Relaxed surfaces of Ag2HgSiSeS3 (Cm)

Miller indices refer to the conventional cell with roughly a = 8.1 Å, b = 8.1 Å, c = 7.1 Å, beta = 124.8°. A slab's termination, or an adsorbate's site, needn't be the most stable one. Unless it was free, the lattice is the bulk crystal's, which may come from another functional.

A (010) slab with CO added as an adsorbate (6 Ag, 1 C, 3 Hg, 1 O, 9 S, 3 Se and 3 Si atoms), relaxed in r2SCAN with the first 14 atoms held:
26
Lattice="7.046 0 0 -2.533 6.6558 0 0 0 25.8285" pbc="T T F"
S 2.531 0.854 5.862
Ag 0.31 0.564 6.545
Se 1.233 4.451 7.314
Si 3.402 0.113 7.575
S 5.383 0.943 7.78
Hg -0.911 3.553 8.25
S 2.344 0.614 9.411
Ag 4.419 6.51 9.445
Ag 1.928 3.143 9.541
S 4.446 3.99 10.004
Hg 3.476 0.006 11.664
Se 5.912 1.046 11.664
Si 5.642 3.322 11.664
S 0.633 3.986 11.664
S 4.494 4.004 13.353
Ag 1.972 3.193 13.75
S 2.299 0.644 13.827
Ag 4.338 6.569 13.94
Hg -0.943 3.234 15.17
Si 3.285 0.107 15.668
S 5.361 0.825 15.79
Se 1.15 4.462 15.953
Ag 4.714 6.115 16.93
S 2.168 0.892 17.211
C 4.169 4.389 17.944
O 3.938 3.653 18.765

A (010) slab (6 Ag, 3 Hg, 9 S, 3 Se and 3 Si atoms), relaxed in r2SCAN with the first 14 atoms held:
24
Lattice="7.046 0 0 -2.533 6.6558 0 0 0 25.8285" pbc="T T F"
S 2.531 0.854 5.862
Ag 0.31 0.564 6.545
Se 1.233 4.451 7.314
Si 3.402 0.113 7.575
S 5.383 0.943 7.78
Hg -0.911 3.553 8.25
S 2.344 0.614 9.411
Ag 4.419 6.51 9.445
Ag 1.928 3.143 9.541
S 4.446 3.99 10.004
Hg 3.476 0.006 11.664
Se 5.912 1.046 11.664
Si 5.642 3.322 11.664
S 0.633 3.986 11.664
S 4.445 3.975 13.328
Ag 1.922 3.135 13.783
S 2.346 0.607 13.918
Ag 4.431 6.486 13.87
Hg -0.915 3.498 15.083
S 5.391 0.9 15.547
Si 3.399 0.089 15.752
Se 1.22 4.429 16.014
Ag 0.318 0.548 16.788
S 2.54 0.837 17.468
